Relaxed structures: P63/mmc Mg(0001) on P4mm PbTiO3(100)

15 cells of Mg(0001) on 8 of PbTiO3(100), with [7-2-50] along [011]; the film is strained by +1.3% and −0.8% in the plane and +0.0% along its normal. The learned potential PET-MAD placed the film on the substrate, for up to three pairs of terminations. DFT then relaxed up to 6 Å on each side of the interface, with the rest of the substrate held and the rest of the film rigid, and the same atoms of each slab alone.

The interface (Mg75O120Pb40Ti40), relaxed in r2SCAN+rVV10:
275
Lattice="7.7907 8.2659 0 -7.7907 8.2659 0 0 0 43.2" pbc="T T F"
O -1.95 2.581 6.521
O 1.945 2.581 6.521
Pb 0.01 3.959 6.532
O -5.845 6.714 6.521
O -1.95 6.714 6.521
O 1.945 6.714 6.521
O 5.841 6.714 6.521
Pb -3.886 8.092 6.532
Pb 0.01 8.092 6.532
Pb 3.905 8.092 6.532
O -1.95 10.847 6.521
O 1.945 10.847 6.521
Pb -3.886 12.225 6.532
Pb 0.01 12.225 6.532
Pb 3.905 12.225 6.532
Pb 0.01 16.358 6.532
Ti -1.944 2.214 8.368
Ti 1.952 2.214 8.368
O -0.002 2.578 8.4
O -1.954 4.572 8.381
O 1.941 4.572 8.381
Ti -5.839 6.347 8.368
Ti -1.944 6.347 8.368
Ti 1.951 6.347 8.368
Ti 5.847 6.347 8.368
O -3.898 6.712 8.4
O -0.002 6.711 8.4
O 3.893 6.712 8.4
O -5.849 8.704 8.381
O -1.954 8.704 8.381
O 1.941 8.704 8.381
O 5.837 8.704 8.381
Ti -1.944 10.479 8.368
Ti 1.952 10.479 8.368
O -3.898 10.844 8.4
O -0.002 10.844 8.4
O 3.893 10.844 8.4
O -1.954 12.837 8.381
O 1.941 12.838 8.381
O -0.002 14.977 8.4
O -1.951 2.558 10.373
O 1.944 2.558 10.373
Pb 0.008 4.118 10.396
O -5.847 6.691 10.373
O -1.951 6.691 10.373
O 1.944 6.691 10.373
O 5.839 6.691 10.373
Pb -3.888 8.251 10.396
Pb 0.008 8.251 10.396
Pb 3.903 8.251 10.396
O -1.951 10.824 10.373
O 1.944 10.824 10.373
Pb -3.888 12.384 10.396
Pb 0.008 12.384 10.396
Pb 3.903 12.384 10.396
Pb 0.008 16.517 10.396
Ti -1.948 2.231 12.306
Ti 1.948 2.231 12.306
O 0 2.542 12.306
O -1.948 4.576 12.306
O 1.948 4.576 12.306
Ti -5.843 6.363 12.306
Ti -1.948 6.364 12.306
Ti 1.948 6.364 12.306
Ti 5.843 6.364 12.306
O -3.895 6.675 12.306
O 0 6.675 12.306
O 3.895 6.675 12.306
O -5.843 8.709 12.306
O -1.948 8.709 12.306
O 1.948 8.709 12.306
O 5.843 8.709 12.306
Ti -1.948 10.496 12.306
Ti 1.948 10.496 12.306
O -3.895 10.808 12.306
O 0 10.808 12.306
O 3.895 10.808 12.306
O -1.948 12.842 12.306
O 1.948 12.842 12.306
O 0 14.941 12.306
Pb 0 0.016 14.254
O -1.948 2.542 14.254
O 1.948 2.542 14.254
Pb -3.895 4.149 14.254
Pb 0 4.149 14.254
Pb 3.895 4.149 14.254
O -5.843 6.675 14.254
O -1.948 6.676 14.254
O 1.948 6.675 14.254
O 5.843 6.676 14.254
Pb -3.895 8.282 14.254
Pb 0 8.282 14.254
Pb 3.895 8.282 14.254
O -1.948 10.808 14.254
O 1.948 10.808 14.254
Pb 0 12.415 14.254
Ti -1.948 2.231 16.202
Ti 1.948 2.231 16.202
O 0 2.542 16.202
O -1.948 4.576 16.202
O 1.948 4.576 16.202
Ti -5.843 6.363 16.202
Ti -1.948 6.364 16.202
Ti 1.948 6.364 16.202
Ti 5.843 6.364 16.202
O -3.895 6.675 16.202
O 0 6.675 16.202
O 3.895 6.675 16.202
O -5.843 8.709 16.202
O -1.948 8.709 16.202
O 1.948 8.709 16.202
O 5.843 8.709 16.202
Ti -1.948 10.496 16.202
Ti 1.948 10.496 16.202
O -3.895 10.808 16.202
O 0 10.808 16.202
O 3.895 10.808 16.202
O -1.948 12.842 16.202
O 1.948 12.842 16.202
O 0 14.941 16.202
Pb 0 0.016 18.149
O -1.948 2.542 18.149
O 1.948 2.542 18.149
Pb -3.895 4.149 18.149
Pb 0 4.149 18.149
Pb 3.895 4.149 18.149
O -5.843 6.675 18.149
O -1.948 6.676 18.149
O 1.948 6.675 18.149
O 5.843 6.676 18.149
Pb -3.895 8.282 18.149
Pb 0 8.282 18.149
Pb 3.895 8.282 18.149
O -1.948 10.808 18.149
O 1.948 10.808 18.149
Pb 0 12.415 18.149
Ti 1.948 2.209 20.065
Ti -1.931 2.261 20.08
O 0.011 2.57 20.11
O -1.941 4.587 20.139
O 1.948 4.618 20.135
Ti -5.843 6.385 20.105
Ti -1.973 6.387 20.1
Ti 1.948 6.405 20.075
Ti 5.869 6.387 20.1
Ti -1.964 10.527 20.079
Ti 1.948 10.56 20.099
O -3.906 10.836 20.11
O -0.007 10.8 20.148
O 3.902 10.8 20.147
O 1.947 12.83 20.134
O -1.954 12.853 20.14
O -3.891 6.684 20.17
O 0.009 6.705 20.169
O 3.886 6.705 20.169
O -5.843 8.687 20.17
O -1.912 8.702 20.189
O 1.948 8.697 20.23
O 5.808 8.703 20.189
O -0.004 14.949 20.17
Pb -0.032 8.339 21.798
Pb 3.926 8.339 21.799
Pb 0.04 4.202 21.925
Pb 3.855 4.201 21.924
O -1.899 2.613 22.036
O 1.948 2.64 22.002
Pb -3.901 4.164 21.981
O -1.995 10.878 22.035
Pb 0.005 12.429 21.981
O -5.843 6.629 22.127
Pb -3.889 8.202 22.1
O 1.947 10.884 22.073
Pb -0.008 16.468 22.101
O -1.929 6.684 22.177
O 5.824 6.683 22.177
O 1.949 6.617 22.326
Ti 1.947 2.068 23.828
Ti -1.86 2.382 23.919
Ti -2.037 10.644 23.918
O 0.095 2.633 24.034
Ti -5.843 6.273 24.044
O -0.018 10.578 24.016
O 3.914 10.579 24.017
Ti 1.947 10.699 23.995
O -3.99 10.896 24.034
Ti -2.022 6.244 24.067
Ti -1.875 14.505 24.067
O -2.012 4.441 24.227
Ti 1.948 6.436 24.188
O -3.901 6.533 24.249
O -5.845 8.59 24.154
O -1.884 12.704 24.228
O 1.948 12.672 24.219
O 0.004 14.798 24.249
O -2.044 8.853 24.4
O 5.94 8.857 24.404
O -0.04 6.75 24.499
O 3.938 6.75 24.499
O 1.949 4.709 24.73
O 1.948 8.778 24.685
Mg -0.092 8.751 24.839
Mg 3.988 8.752 24.84
Mg 0.453 3.643 25.786
Mg -4.346 11.907 25.785
Mg -2.572 3.949 26.306
Mg -5.843 9.029 26.349
Mg -1.319 12.21 26.304
Mg -4.037 6.571 26.376
Mg -2.588 9.19 26.406
Mg 6.485 9.193 26.406
Mg 1.949 12.31 26.397
Mg 0.14 14.837 26.376
Mg -0.576 6.51 26.623
Mg 4.474 6.509 26.623
Mg 1.947 8.881 26.8
Mg 1.951 4.932 28.732
Mg 0.405 2.07 28.871
Mg -4.222 4.839 28.945
Mg -4.295 10.336 28.87
Mg -1.131 10.344 28.926
Mg 5.032 10.346 28.928
Mg 0.331 13.105 28.945
Mg -1.094 4.783 29.005
Mg -5.841 7.538 28.99
Mg -2.689 7.577 29.014
Mg 6.589 7.578 29.014
Mg -2.795 13.049 29.005
Mg 0.411 7.688 29.109
Mg 3.49 7.689 29.108
Mg 1.95 10.49 29.152
Mg -2.724 3.908 31.567
Mg 0.392 3.908 31.567
Mg 3.508 3.908 31.567
Mg -4.282 6.663 31.567
Mg -1.166 6.663 31.567
Mg 1.95 6.663 31.567
Mg 5.067 6.663 31.567
Mg -5.84 9.419 31.567
Mg -2.724 9.419 31.567
Mg 0.392 9.419 31.567
Mg 3.508 9.419 31.567
Mg 6.625 9.419 31.567
Mg -1.166 12.174 31.567
Mg 1.95 12.174 31.567
Mg 0.392 14.929 31.567
Mg 0.392 2.1 34.16
Mg -4.282 4.855 34.16
Mg -1.166 4.855 34.16
Mg 1.95 4.855 34.16
Mg -5.841 7.61 34.16
Mg -2.724 7.61 34.16
Mg 0.392 7.61 34.16
Mg 3.508 7.61 34.16
Mg 6.625 7.61 34.16
Mg -4.282 10.366 34.16
Mg -1.166 10.366 34.16
Mg 1.95 10.366 34.16
Mg 5.066 10.366 34.16
Mg -2.724 13.121 34.16
Mg 0.392 13.121 34.16
Mg -2.725 3.909 36.775
Mg 0.391 3.909 36.775
Mg 3.507 3.909 36.775
Mg -4.283 6.664 36.775
Mg -1.167 6.664 36.775
Mg 1.949 6.664 36.775
Mg 5.065 6.664 36.775
Mg -5.841 9.42 36.775
Mg -2.725 9.42 36.775
Mg 0.391 9.42 36.775
Mg 3.507 9.42 36.775
Mg 6.624 9.42 36.775
Mg -1.167 12.175 36.775
Mg 1.949 12.175 36.775
Mg 0.391 14.93 36.775

The strained slab of P63/mmc Mg(0001) alone (Mg75), relaxed in r2SCAN+rVV10:
75
Lattice="7.7907 8.2659 0 -7.7907 8.2659 0 0 0 24" pbc="T T F"
Mg -2.724 3.973 6.801
Mg 0.393 3.975 6.793
Mg 3.509 3.974 6.8
Mg -4.283 6.731 6.797
Mg -1.166 6.729 6.801
Mg 1.951 6.73 6.796
Mg 5.068 6.729 6.799
Mg -5.841 9.485 6.799
Mg -2.723 9.484 6.796
Mg 0.394 9.484 6.803
Mg 3.511 9.483 6.802
Mg 6.625 9.487 6.798
Mg -1.165 12.238 6.8
Mg 1.95 12.241 6.797
Mg 0.391 14.994 6.797
Mg 0.398 2.169 9.41
Mg -4.277 4.924 9.409
Mg -1.16 4.921 9.411
Mg 1.953 4.921 9.409
Mg -5.836 7.678 9.411
Mg -2.719 7.678 9.412
Mg 0.396 7.678 9.41
Mg 3.51 7.678 9.412
Mg 6.629 7.679 9.408
Mg -4.278 10.433 9.41
Mg -1.163 10.435 9.409
Mg 1.954 10.434 9.411
Mg 5.07 10.432 9.415
Mg -2.722 13.19 9.412
Mg 0.397 13.19 9.412
Mg -2.722 3.971 11.999
Mg 0.394 3.971 11.999
Mg 3.51 3.971 11.999
Mg -4.28 6.727 11.999
Mg -1.164 6.727 11.999
Mg 1.952 6.727 11.999
Mg 5.068 6.727 11.999
Mg -5.839 9.482 11.999
Mg -2.722 9.482 11.999
Mg 0.394 9.482 11.999
Mg 3.51 9.482 11.999
Mg 6.626 9.482 11.999
Mg -1.164 12.237 11.999
Mg 1.952 12.237 11.999
Mg 0.394 14.992 11.999
Mg 0.394 2.163 14.593
Mg -4.281 4.918 14.593
Mg -1.164 4.918 14.593
Mg 1.952 4.918 14.593
Mg -5.839 7.674 14.593
Mg -2.722 7.674 14.593
Mg 0.394 7.674 14.593
Mg 3.51 7.674 14.593
Mg 6.626 7.674 14.593
Mg -4.281 10.429 14.593
Mg -1.164 10.429 14.593
Mg 1.952 10.429 14.593
Mg 5.068 10.429 14.593
Mg -2.722 13.184 14.593
Mg 0.394 13.184 14.593
Mg -2.723 3.972 17.207
Mg 0.393 3.972 17.207
Mg 3.509 3.972 17.207
Mg -4.282 6.728 17.207
Mg -1.165 6.728 17.207
Mg 1.951 6.728 17.207
Mg 5.067 6.728 17.207
Mg -5.84 9.483 17.207
Mg -2.723 9.483 17.207
Mg 0.393 9.483 17.207
Mg 3.509 9.483 17.207
Mg 6.625 9.483 17.207
Mg -1.165 12.238 17.207
Mg 1.951 12.238 17.207
Mg 0.393 14.993 17.207

The interface (Mg75O120Pb40Ti40), relaxed in r2SCAN+rVV10:
275
Lattice="7.7907 8.2659 0 -7.7907 8.2659 0 0 0 44.8" pbc="T T F"
O 0.003 2.51 6.977
O -3.892 6.643 6.977
O 0.003 6.643 6.977
O 3.898 6.643 6.977
O -3.892 10.776 6.977
O 0.003 10.776 6.977
O 3.898 10.776 6.977
O 0.003 14.909 6.977
O -1.947 4.601 7.087
O 1.948 4.601 7.087
O -5.842 8.734 7.087
O -1.947 8.734 7.087
O 1.948 8.734 7.087
O 5.844 8.734 7.087
O -1.947 12.866 7.087
O 1.948 12.867 7.087
Ti -1.95 2.236 7.166
Ti 1.945 2.236 7.166
Ti -5.845 6.369 7.166
Ti -1.95 6.369 7.166
Ti 1.946 6.369 7.166
Ti 5.841 6.369 7.166
Ti -1.95 10.502 7.166
Ti 1.945 10.502 7.166
Pb 0 0.076 8.83
Pb -3.896 4.209 8.83
Pb 0 4.209 8.83
Pb 3.895 4.209 8.83
Pb -3.896 8.342 8.83
Pb 0 8.342 8.83
Pb 3.895 8.342 8.83
Pb 0 12.475 8.83
O -1.948 2.512 8.975
O 1.948 2.512 8.975
O -5.843 6.645 8.975
O -1.948 6.645 8.975
O 1.948 6.645 8.975
O 5.843 6.645 8.975
O -1.948 10.778 8.975
O 1.948 10.778 8.975
O 0.001 2.549 10.938
O -1.949 4.594 10.941
O 1.946 4.594 10.941
O -3.894 6.682 10.938
O 0.001 6.682 10.938
O 3.896 6.682 10.938
O -5.845 8.727 10.941
O -1.949 8.727 10.941
O 1.946 8.727 10.941
O 5.841 8.727 10.941
O -3.894 10.815 10.938
O 0.001 10.815 10.938
O 3.896 10.815 10.938
O -1.949 12.86 10.941
O 1.946 12.86 10.941
O 0.001 14.948 10.938
Ti -1.954 2.227 10.961
Ti 1.941 2.227 10.961
Ti -5.849 6.36 10.961
Ti -1.954 6.36 10.961
Ti 1.941 6.36 10.961
Ti 5.837 6.36 10.961
Ti -1.954 10.492 10.961
Ti 1.941 10.492 10.961
Pb 0 0.016 12.874
O -1.948 2.542 12.874
O 1.948 2.542 12.874
Pb -3.895 4.149 12.874
Pb 0 4.149 12.874
Pb 3.895 4.149 12.874
O -5.843 6.675 12.874
O -1.948 6.676 12.874
O 1.948 6.675 12.874
O 5.843 6.676 12.874
Pb -3.895 8.282 12.874
Pb 0 8.282 12.874
Pb 3.895 8.282 12.874
O -1.948 10.808 12.874
O 1.948 10.808 12.874
Pb 0 12.415 12.874
Ti -1.948 2.231 14.822
Ti 1.948 2.231 14.822
O 0 2.542 14.822
O -1.948 4.576 14.822
O 1.948 4.576 14.822
Ti -5.843 6.363 14.822
Ti -1.948 6.364 14.822
Ti 1.948 6.364 14.822
Ti 5.843 6.364 14.822
O -3.895 6.675 14.822
O 0 6.675 14.822
O 3.895 6.675 14.822
O -5.843 8.709 14.822
O -1.948 8.709 14.822
O 1.948 8.709 14.822
O 5.843 8.709 14.822
Ti -1.948 10.496 14.822
Ti 1.948 10.496 14.822
O -3.895 10.808 14.822
O 0 10.808 14.822
O 3.895 10.808 14.822
O -1.948 12.842 14.822
O 1.948 12.842 14.822
O 0 14.941 14.822
Pb 0 0.016 16.77
O -1.948 2.542 16.77
O 1.948 2.542 16.77
Pb -3.895 4.149 16.77
Pb 0 4.149 16.77
Pb 3.895 4.149 16.77
O -5.843 6.675 16.77
O -1.948 6.676 16.77
O 1.948 6.675 16.77
O 5.843 6.676 16.77
Pb -3.895 8.282 16.77
Pb 0 8.282 16.77
Pb 3.895 8.282 16.77
O -1.948 10.808 16.77
O 1.948 10.808 16.77
Pb 0 12.415 16.77
Ti -1.948 2.231 18.717
Ti 1.948 2.231 18.717
O 0 2.542 18.717
O -1.948 4.576 18.717
O 1.948 4.576 18.717
Ti -5.843 6.363 18.717
Ti -1.948 6.364 18.717
Ti 1.948 6.364 18.717
Ti 5.843 6.364 18.717
O -3.895 6.675 18.717
O 0 6.675 18.717
O 3.895 6.675 18.717
O -5.843 8.709 18.717
O -1.948 8.709 18.717
O 1.948 8.709 18.717
O 5.843 8.709 18.717
Ti -1.948 10.496 18.717
Ti 1.948 10.496 18.717
O -3.895 10.808 18.717
O 0 10.808 18.717
O 3.895 10.808 18.717
O -1.948 12.842 18.717
O 1.948 12.842 18.717
O 0 14.941 18.717
Pb 0.005 0.005 20.617
O -1.948 2.568 20.635
Pb 0.028 4.147 20.638
O -1.948 6.681 20.638
Pb -3.902 8.254 20.642
Pb 0.008 8.254 20.643
Pb 3.891 8.271 20.616
Pb -3.886 12.403 20.634
Pb -0.008 12.403 20.634
Pb 3.869 12.413 20.638
O 1.964 2.564 20.661
O -5.859 6.66 20.663
O 1.965 6.66 20.663
O 5.843 6.673 20.661
O -1.948 10.829 20.658
O 1.933 10.83 20.661
O -1.948 4.508 22.533
Ti 1.983 2.229 22.631
Ti -1.946 2.317 22.59
O 0.039 2.543 22.632
Ti -1.946 6.281 22.587
Ti -5.865 6.352 22.65
Ti 5.844 6.39 22.629
O -3.919 6.619 22.58
O 0.024 6.618 22.581
O 3.912 6.718 22.59
O -5.823 8.715 22.581
O -1.947 8.684 22.571
O 1.93 8.715 22.581
O 5.844 8.762 22.583
Ti -1.946 10.46 22.626
Ti 1.915 10.494 22.632
O -3.87 10.819 22.59
O -0.024 10.819 22.59
O 3.858 10.808 22.632
O -0.015 14.983 22.59
O 2.016 4.571 22.685
Ti 1.972 6.352 22.65
O 1.881 12.837 22.685
O -1.947 12.871 22.703
Pb -0.051 0.18 24.311
Pb 3.951 8.447 24.311
O -1.948 6.636 24.434
O -1.947 2.63 24.473
Pb -3.811 8.126 24.451
Pb -0.082 8.124 24.453
Pb -3.878 12.391 24.472
Pb -0.013 12.391 24.472
O 2.053 2.463 24.596
Pb -0.025 4.022 24.644
O -5.923 6.76 24.563
O 2.029 6.76 24.563
O 5.844 6.837 24.551
O -1.947 10.707 24.572
O 1.843 10.728 24.595
Pb 3.926 12.29 24.641
Mg -6.274 6.815 26.538
Mg 2.385 6.815 26.538
Mg 5.846 6.824 26.544
Mg -5.354 10.184 26.503
Mg -1.945 10.24 26.523
Mg 1.465 10.184 26.504
Mg -0.406 1.378 27.533
Mg 4.309 9.646 27.531
Mg -1.943 4.268 27.642
Mg -3.439 7.28 27.639
Mg -0.448 7.281 27.641
Mg -3.576 12.705 27.685
Mg -0.312 12.704 27.685
Mg 1.072 4.341 27.758
Mg 2.832 12.607 27.757
Mg -3.523 10.494 29.878
Mg -0.362 10.494 29.878
Mg 4.318 7.719 29.97
Mg -0.412 15.985 29.972
Mg -1.943 2.291 30.119
Mg 1.17 2.287 30.092
Mg -5.151 7.822 30.06
Mg 1.266 7.822 30.061
Mg 2.735 10.553 30.092
Mg -3.479 5.131 30.209
Mg -0.406 5.131 30.209
Mg 2.716 5.054 30.226
Mg -1.943 7.859 30.22
Mg -1.943 13.264 30.199
Mg 1.19 13.32 30.225
Mg -0.384 1.365 32.7
Mg -1.943 4.121 32.7
Mg 1.174 4.121 32.7
Mg -3.501 6.876 32.7
Mg -0.384 6.876 32.7
Mg 2.732 6.876 32.7
Mg 5.848 6.876 32.7
Mg -5.059 9.631 32.7
Mg -1.942 9.631 32.7
Mg 1.174 9.631 32.7
Mg 4.29 9.631 32.7
Mg -3.501 12.387 32.7
Mg -0.384 12.387 32.7
Mg 2.732 12.387 32.7
Mg 1.174 15.142 32.7
Mg -1.943 2.312 35.293
Mg 1.174 2.312 35.293
Mg -3.501 5.068 35.293
Mg -0.385 5.068 35.293
Mg 2.732 5.068 35.293
Mg -5.059 7.823 35.293
Mg -1.943 7.823 35.293
Mg 1.174 7.823 35.293
Mg 4.29 7.823 35.293
Mg -3.501 10.578 35.293
Mg -0.385 10.578 35.293
Mg 2.732 10.578 35.293
Mg -1.943 13.334 35.293
Mg 1.174 13.334 35.293
Mg -0.385 16.089 35.293
Mg -0.386 1.367 37.908
Mg -1.944 4.122 37.908
Mg 1.173 4.122 37.908
Mg -3.502 6.877 37.908
Mg -0.386 6.877 37.908
Mg 2.731 6.877 37.908
Mg 5.847 6.877 37.908
Mg -5.06 9.632 37.908
Mg -1.944 9.632 37.908
Mg 1.173 9.632 37.908
Mg 4.289 9.632 37.908
Mg -3.502 12.388 37.908
Mg -0.386 12.388 37.908
Mg 2.731 12.388 37.908
Mg 1.173 15.143 37.908
